Relaxed structures: P21/m ZrTe3(101) on P21/c HfO2(111)

2 cells of ZrTe3(101) on 2 of HfO2(111), with [010] along [10-1]; the film is strained by +0.1% and −1.9% in the plane and +1.0% along its normal. The learned potential PET-MAD placed the film on the substrate, for up to three pairs of terminations. DFT then relaxed up to 6 Å on each side of the interface, with the rest of the substrate held and the rest of the film rigid, and the same atoms of each slab alone.

The interface (56 Hf, 112 O, 36 Te and 12 Zr atoms), relaxed in r2SCAN+rVV10:
216
Lattice="4.1785 6.7073 0 -10.3369 6.7073 0 0 0 48" pbc="T T F"
O -1.208 1.411 6.847
O -4.287 8.119 6.847
O -7.187 8.807 7.106
O 0.071 8.807 7.106
O -9.269 6.27 7.159
O -2.011 6.27 7.159
O -5.791 5.434 7.362
O 1.466 5.434 7.362
Hf -3.947 6.417 7.788
Hf 3.311 6.417 7.788
Hf -7.518 6.838 7.856
Hf -0.26 6.838 7.856
Hf -2.227 2.633 8.037
Hf -5.306 9.34 8.037
Hf 1.735 3.395 8.119
Hf -1.344 10.102 8.119
O -3.614 4.27 8.444
O -6.693 10.977 8.444
O -0.323 3.401 8.492
O -3.402 10.108 8.492
O -5.611 7.574 8.971
O 1.647 7.574 8.971
O -8.548 8.248 9.097
O -1.29 8.248 9.097
O -7.802 5.865 9.626
O -0.544 5.865 9.626
O -3.444 6.518 9.824
O 3.813 6.518 9.824
O -5.599 4.09 10.047
O 1.659 4.09 10.047
O -2.209 3.1 10.244
O -5.288 9.808 10.244
Hf -0.353 4.079 10.563
Hf -3.432 10.786 10.563
Hf -3.705 4.56 10.684
Hf -6.784 11.267 10.684
Hf -8.84 7.256 10.84
Hf -1.582 7.256 10.84
Hf -4.972 7.726 10.957
Hf 2.285 7.726 10.957
O -0.002 1.998 11.281
O -3.081 8.706 11.281
O -6.954 7.676 11.474
O 0.303 7.676 11.474
O -1.891 5.281 11.685
O -4.97 11.988 11.685
O -4.714 5.975 11.94
O 2.544 5.975 11.94
O -4.198 3.529 12.395
O -7.277 10.236 12.395
O 0.246 4.245 12.654
O -2.833 10.952 12.654
O -1.958 1.898 12.883
O -5.037 8.605 12.883
O -8.906 7.53 13.063
O -1.648 7.53 13.063
Hf -7.008 8.498 13.425
Hf 0.25 8.498 13.425
Hf -0.057 2.284 13.509
Hf -3.136 8.991 13.509
Hf -5.163 4.954 13.658
Hf 2.095 4.954 13.658
Hf -1.292 5.447 13.742
Hf -4.371 12.154 13.742
O -6.651 6.415 14.104
O 0.607 6.415 14.104
O -3.262 5.34 14.284
O -6.341 12.047 14.284
O 1.792 2.992 14.513
O -1.288 9.7 14.513
O -1.022 3.709 14.772
O -4.101 10.416 14.772
O -0.514 1.234 15.206
O -3.594 7.941 15.206
O -6.407 8.658 15.465
O 0.851 8.658 15.465
O -8.611 6.31 15.694
O -1.353 6.31 15.694
O -5.223 5.235 15.874
O 2.035 5.235 15.874
Hf -3.324 6.203 16.235
Hf -6.403 12.91 16.235
Hf -6.71 6.696 16.32
Hf 0.547 6.696 16.32
Hf -1.479 2.659 16.468
Hf -4.559 9.367 16.468
Hf -7.945 9.86 16.553
Hf -0.687 9.86 16.553
O -2.967 4.12 16.915
O -6.046 10.828 16.915
O 0.421 3.045 17.094
O -2.658 9.753 17.094
O -4.862 7.405 17.324
O 2.396 7.405 17.324
O -7.675 8.122 17.583
O -0.418 8.122 17.583
O -7.168 5.646 18.016
O 0.09 5.646 18.016
O -2.724 6.363 18.275
O -5.803 13.07 18.275
O -4.928 4.016 18.505
O 2.33 4.015 18.505
O -1.539 2.941 18.684
O -4.618 9.648 18.684
Hf 0.359 3.908 19.046
Hf -2.72 10.616 19.046
Hf -3.027 4.401 19.131
Hf -6.106 11.109 19.131
Hf -8.133 7.072 19.279
Hf -0.875 7.072 19.279
Hf -1.182 0.858 19.363
Hf -4.261 7.565 19.363
O 0.716 1.826 19.725
O -2.363 8.533 19.725
O -6.232 7.458 19.905
O 1.026 7.458 19.905
O -1.178 5.11 20.134
O -4.258 11.818 20.134
O -3.992 5.827 20.393
O 3.266 5.827 20.393
O -6.569 10.087 20.833
O -3.465 3.372 20.85
O -6.282 4.091 21.093
O 0.954 4.087 21.089
O -1.248 1.676 21.331
O -4.322 8.414 21.295
O -8.179 7.358 21.505
O -0.928 7.356 21.503
Hf -6.292 8.35 21.818
Hf 0.648 2.109 21.928
Hf 0.953 8.328 21.859
Hf -2.426 8.805 21.944
Hf -4.449 4.785 22.126
Hf 2.764 4.817 22.082
Hf -7.821 5.275 22.196
Hf -0.601 5.294 22.218
O -5.95 6.247 22.582
O 1.272 6.251 22.552
O -5.664 11.97 22.702
O -2.574 5.231 22.782
O -7.851 9.567 22.929
O -0.545 9.545 22.974
O -0.403 3.504 23.14
O -3.472 10.2 23.122
O -2.805 7.753 23.612
O 0.346 1.11 23.654
O -5.704 8.52 23.803
O 1.506 8.425 23.926
O 2.68 5.114 24.315
O -7.872 5.901 24.275
O -0.605 6.068 24.323
O -4.548 5.019 24.443
Hf -5.717 12.673 24.633
Hf -6.008 6.709 24.746
Hf -2.668 6.008 24.75
Hf 1.304 6.62 24.822
Hf -0.688 2.528 24.899
Hf -3.814 9.234 24.871
Hf -7.327 9.687 24.93
Hf -4.17 2.942 25.069
O -5.52 10.653 25.338
O -2.26 3.89 25.36
O -1.95 9.554 25.468
O 1.046 3.196 25.562
O -4.176 7.324 25.569
O 3.261 7.242 25.681
O -7.159 7.966 25.816
O 0.533 7.865 26.264
Te -2.175 6.644 27.828
Te 1.146 4.49 27.947
Te -5.721 6.435 27.918
Te -3.571 9.89 27.878
Te -4.254 3.598 28.057
Te -0.789 1.215 28.397
Zr 0.48 7.548 28.453
Zr -1.577 4.076 29.038
Zr -4.241 7.946 29.938
Te -5.166 10.808 29.889
Zr -6.34 4.611 30.032
Te -7.219 7.482 29.956
Te 0.539 5.382 30.516
Te -1.929 1.904 30.829
Te -1.598 8.634 31.084
Te -3.645 5.329 31.155
Te -8.619 8.525 32.493
Te -6.482 11.857 32.529
Te -6.959 5.059 32.944
Te -4.862 8.411 32.916
Te -3.571 2.946 34.089
Te -1.481 6.3 34.089
Zr -4.386 5.781 34.203
Zr -2.297 9.134 34.203
Zr -9.132 6.489 34.638
Zr -7.043 9.843 34.638
Te 0.383 2.606 34.745
Te 2.472 5.96 34.745
Te -6.589 7.226 35.957
Te -4.5 10.579 35.957
Te -5.005 3.842 36.322
Te -2.916 7.195 36.322
Te -1.237 3.681 37.358
Te 0.852 7.035 37.358
Te -9.776 6.909 37.617
Te -7.687 10.262 37.617
Te -6.429 4.814 39.005
Zr -7.267 7.672 39.007
Te -4.339 8.168 39.005
Zr -5.178 11.025 39.007
Zr -1.492 1.513 39.329
Zr 0.597 4.866 39.329
Te -2.275 4.336 39.862
Te -0.186 7.689 39.862
Te 0.891 2.345 40.764
Te 2.981 5.698 40.764
Te -7.938 5.769 41.138
Te -5.849 9.123 41.138

The strained slab of P21/m ZrTe3(101) alone (36 Te and 12 Zr atoms), relaxed in r2SCAN+rVV10:
48
Lattice="4.1785 6.7073 0 -10.3369 6.7073 0 0 0 26.88" pbc="T T F"
Te -5.664 6.547 6.719
Te -3.575 9.901 6.719
Te -4.16 3.26 7.037
Te -2.071 6.614 7.037
Te -0.975 1.259 7.975
Te 1.115 4.612 7.976
Zr -1.79 4.102 8.467
Zr 0.299 7.456 8.467
Te -7.163 7.483 8.82
Te -5.074 10.837 8.82
Zr -6.322 4.631 8.866
Zr -4.233 7.985 8.866
Te -3.817 5.395 10.221
Te -1.727 8.749 10.221
Te -2.027 1.918 10.434
Te 0.063 5.271 10.434
Te -8.614 8.498 11.538
Te -6.524 11.852 11.538
Te -7.013 5.09 11.918
Te -4.924 8.443 11.918
Te -3.626 2.969 13.106
Te -1.537 6.323 13.106
Zr -4.442 5.804 13.22
Zr -2.352 9.158 13.22
Zr -9.187 6.512 13.655
Zr -7.098 9.866 13.655
Te 0.328 2.629 13.763
Te 2.417 5.983 13.763
Te -6.644 7.249 14.974
Te -4.555 10.602 14.974
Te -5.061 3.865 15.339
Te -2.971 7.218 15.339
Te -1.292 3.704 16.375
Te 0.797 7.058 16.375
Te -9.831 6.932 16.634
Te -7.742 10.286 16.634
Te -6.484 4.837 18.022
Zr -7.322 7.695 18.024
Te -4.395 8.191 18.022
Zr -5.233 11.048 18.024
Zr -1.548 1.536 18.346
Zr 0.542 4.889 18.346
Te -2.33 4.359 18.88
Te -0.241 7.712 18.88
Te 0.836 2.368 19.781
Te 2.925 5.722 19.781
Te -7.994 5.792 20.155
Te -5.904 9.146 20.155
